Relaxed structures: P63/mmc Sr(0001) on P-62m TaN(11-20)

10 cells of Sr(0001) on 6 of TaN(11-20), with [1-210] along [0001]; the film is strained by +2.6% and −3.5% in the plane and +0.0% along its normal. The learned potential PET-MAD placed the film on the substrate, for up to three pairs of terminations. DFT then relaxed up to 6 Å on each side of the interface, with the rest of the substrate held and the rest of the film rigid, and the same atoms of each slab alone.

The interface (N90Sr40Ta90), relaxed in r2SCAN+rVV10:
220
Lattice="-8.7149 0 0 -2.905 -17.9882 0 0 0 38.4" pbc="T T F"
Ta -8.714 -17.976 7.133
Ta -5.809 -17.976 7.133
Ta -2.904 -17.976 7.133
Ta -8.714 -8.982 7.133
Ta -5.809 -8.982 7.133
Ta -2.904 -8.982 7.133
N -8.713 -13.476 7.388
N -5.808 -13.476 7.388
N -2.903 -13.476 7.388
N -8.713 -4.482 7.388
N -5.808 -4.482 7.388
N -2.903 -4.482 7.388
Ta -10.165 -14.989 7.487
Ta -7.26 -14.989 7.487
Ta -4.355 -14.989 7.487
Ta -10.168 -11.967 7.479
Ta -7.263 -11.967 7.479
Ta -4.358 -11.967 7.479
Ta -7.26 -5.995 7.487
Ta -4.355 -5.995 7.487
Ta -1.45 -5.995 7.487
Ta -7.263 -2.973 7.479
Ta -4.358 -2.973 7.479
Ta -1.453 -2.973 7.479
N -8.712 -16.38 8.328
N -5.807 -16.38 8.328
N -2.902 -16.38 8.328
N -8.715 -10.581 8.323
N -5.81 -10.581 8.323
N -2.905 -10.581 8.323
N -8.712 -7.386 8.328
N -5.807 -7.386 8.328
N -2.902 -7.386 8.328
N -8.715 -1.587 8.323
N -5.81 -1.587 8.323
N -2.905 -1.587 8.323
Ta -8.715 -13.49 9.764
Ta -5.81 -13.49 9.764
Ta -2.905 -13.49 9.764
Ta -8.715 -4.496 9.764
Ta -5.81 -4.496 9.764
Ta -2.905 -4.496 9.764
Ta -10.165 -16.494 9.927
Ta -7.26 -16.494 9.927
Ta -4.355 -16.494 9.927
Ta -10.165 -10.482 9.926
Ta -7.26 -10.482 9.926
Ta -4.355 -10.482 9.926
Ta -7.26 -7.5 9.927
Ta -4.355 -7.5 9.927
Ta -1.45 -7.5 9.927
Ta -7.26 -1.488 9.926
Ta -4.355 -1.488 9.926
Ta -1.45 -1.488 9.926
N -8.714 -17.985 10.489
N -5.809 -17.985 10.489
N -2.904 -17.985 10.489
N -8.714 -8.991 10.489
N -5.809 -8.991 10.489
N -2.904 -8.991 10.489
N -8.714 -15.203 10.874
N -5.809 -15.203 10.874
N -2.905 -15.203 10.874
N -8.713 -11.777 10.87
N -5.808 -11.777 10.87
N -2.903 -11.777 10.87
N -8.714 -6.209 10.874
N -5.809 -6.209 10.874
N -2.905 -6.209 10.874
N -8.713 -2.783 10.87
N -5.808 -2.783 10.87
N -2.903 -2.783 10.87
Ta -10.167 -14.99 12.487
Ta -7.262 -14.99 12.487
Ta -4.357 -14.99 12.487
Ta -10.167 -11.992 12.487
Ta -7.262 -11.992 12.487
Ta -4.357 -11.992 12.487
Ta -8.715 -8.994 12.487
Ta -5.81 -8.994 12.487
Ta -2.905 -8.994 12.487
Ta -7.262 -5.996 12.487
Ta -4.357 -5.996 12.487
Ta -1.453 -5.996 12.487
Ta -7.262 -2.998 12.487
Ta -4.357 -2.998 12.487
Ta -1.452 -2.998 12.487
Ta -5.81 0 12.487
Ta -2.905 0 12.487
Ta 0 0 12.487
N -8.715 -13.491 13.044
N -5.81 -13.491 13.044
N -2.905 -13.491 13.044
N -8.715 -4.497 13.044
N -5.81 -4.497 13.044
N -2.905 -4.497 13.044
N -8.715 -16.222 13.507
N -5.81 -16.222 13.507
N -2.905 -16.222 13.507
N -8.715 -10.76 13.507
N -5.81 -10.76 13.507
N -2.905 -10.76 13.507
N -8.715 -7.228 13.507
N -5.81 -7.228 13.507
N -2.905 -7.228 13.507
N -8.715 -1.766 13.507
N -5.81 -1.766 13.507
N -2.905 -1.766 13.507
Ta -10.169 -16.479 15.102
Ta -7.262 -16.481 15.101
Ta -4.358 -16.482 15.105
Ta -8.72 -13.48 15.084
Ta -5.805 -13.482 15.084
Ta -2.906 -13.473 15.093
Ta -10.173 -10.491 15.076
Ta -7.263 -10.49 15.053
Ta -4.352 -10.491 15.075
Ta -7.262 -7.497 15.054
Ta -4.352 -7.496 15.075
Ta -1.458 -7.496 15.075
Ta -8.72 -4.505 15.084
Ta -5.804 -4.507 15.085
Ta -2.904 -4.514 15.094
Ta -7.263 -1.506 15.101
Ta -4.356 -1.509 15.103
Ta -1.452 -1.506 15.105
N -8.717 -8.994 15.581
N -5.808 -8.994 15.58
N -2.905 -8.994 15.625
N -2.906 -17.983 15.689
N -5.81 0 15.667
N -2.904 -0.004 15.691
N -8.716 -15.238 16.094
N -5.809 -15.239 16.094
N -2.907 -15.236 16.107
N -8.728 -11.704 16.076
N -5.797 -11.706 16.074
N -2.905 -11.702 16.111
N -8.728 -6.281 16.074
N -5.796 -6.282 16.076
N -2.905 -6.286 16.111
N -2.902 -2.752 16.109
N -8.716 -2.749 16.095
N -5.808 -2.749 16.096
Ta -7.26 -11.905 17.605
Ta -8.705 -8.995 17.604
Ta -5.82 -8.992 17.603
Ta -7.264 -6.084 17.607
Ta -8.715 -17.986 17.711
Ta -2.91 -17.959 17.745
Ta -10.17 -14.97 17.687
Ta -7.268 -14.997 17.705
Ta -4.353 -14.98 17.698
Ta -10.156 -11.909 17.706
Ta -4.372 -11.909 17.7
Ta -2.905 -8.994 17.673
Ta -4.37 -6.077 17.706
Ta -1.438 -6.078 17.7
Ta -7.256 -2.987 17.706
Ta -4.354 -3.015 17.691
Ta -1.456 -3.007 17.699
Ta -2.899 -0.026 17.748
N -8.695 -13.422 18.299
N -5.831 -13.432 18.305
N -2.907 -13.419 18.312
N -8.695 -4.555 18.307
N -5.829 -4.563 18.301
N -2.902 -4.568 18.311
N -8.722 -16.178 18.634
N -5.816 -16.186 18.608
N -8.709 -1.8 18.609
N -5.803 -1.805 18.633
N -2.909 -16.142 18.727
N -8.689 -10.712 18.687
N -5.835 -10.708 18.678
N -8.691 -7.277 18.678
N -5.836 -7.274 18.685
N -2.899 -1.844 18.732
N -2.909 -10.711 18.765
N -2.901 -7.277 18.769
Sr -9.694 -8.976 20.536
Sr -4.852 -8.988 20.541
Sr -7.384 -12.442 20.571
Sr -7.168 -5.484 20.566
Sr -9.911 -16.329 20.746
Sr -2.976 -12.559 20.711
Sr -2.843 -5.425 20.707
Sr -4.645 -1.629 20.756
Sr -5.145 -16.118 20.878
Sr -0.729 -1.821 20.86
Sr -7.303 -7.932 24.202
Sr -7.612 -15.07 24.267
Sr -9.613 -11.475 24.292
Sr -5.257 -11.505 24.273
Sr -2.96 -7.925 24.31
Sr -9.357 -4.337 24.313
Sr -5.003 -4.301 24.269
Sr -3.213 -15.064 24.405
Sr -7.05 -0.708 24.357
Sr -2.675 -0.673 24.427
Sr -9.724 -16.145 27.832
Sr -5.366 -16.145 27.832
Sr -7.4 -12.547 27.832
Sr -3.042 -12.547 27.832
Sr -9.433 -8.95 27.832
Sr -5.076 -8.95 27.832
Sr -7.109 -5.352 27.832
Sr -2.752 -5.352 27.832
Sr -4.785 -1.754 27.832
Sr -0.428 -1.754 27.832
Sr -7.595 -15.062 31.269
Sr -3.238 -15.062 31.269
Sr -9.629 -11.464 31.269
Sr -5.271 -11.464 31.269
Sr -7.304 -7.867 31.269
Sr -2.947 -7.867 31.269
Sr -9.338 -4.269 31.269
Sr -4.981 -4.269 31.269
Sr -7.014 -0.672 31.269
Sr -2.656 -0.672 31.269

The strained slab of P63/mmc Sr(0001) alone (Sr40), relaxed in r2SCAN+rVV10:
40
Lattice="-8.7149 0 0 -2.905 -17.9882 0 0 0 24" pbc="T T F"
Sr -9.721 -16.136 6.808
Sr -5.361 -16.131 6.819
Sr -7.399 -12.536 6.805
Sr -3.038 -12.539 6.805
Sr -9.432 -8.941 6.807
Sr -5.07 -8.939 6.806
Sr -7.102 -5.34 6.804
Sr -2.746 -5.345 6.806
Sr -4.776 -1.745 6.813
Sr -0.431 -1.749 6.81
Sr -7.591 -15.068 10.248
Sr -9.619 -11.468 10.247
Sr -5.264 -11.475 10.242
Sr -7.295 -7.875 10.243
Sr -9.33 -4.277 10.246
Sr -4.972 -4.275 10.247
Sr -7.009 -0.677 10.246
Sr -3.227 -15.064 10.257
Sr -2.941 -7.875 10.251
Sr -2.649 -0.674 10.258
Sr -9.672 -16.115 13.759
Sr -5.315 -16.115 13.759
Sr -7.349 -12.517 13.759
Sr -2.991 -12.517 13.759
Sr -9.382 -8.92 13.759
Sr -5.024 -8.92 13.759
Sr -7.058 -5.322 13.759
Sr -2.7 -5.322 13.759
Sr -4.734 -1.724 13.759
Sr -0.377 -1.724 13.759
Sr -7.544 -15.032 17.196
Sr -3.186 -15.032 17.196
Sr -9.577 -11.434 17.196
Sr -5.22 -11.434 17.196
Sr -7.253 -7.837 17.196
Sr -2.896 -7.837 17.196
Sr -9.287 -4.239 17.196
Sr -4.929 -4.239 17.196
Sr -6.963 -0.642 17.196
Sr -2.605 -0.642 17.196
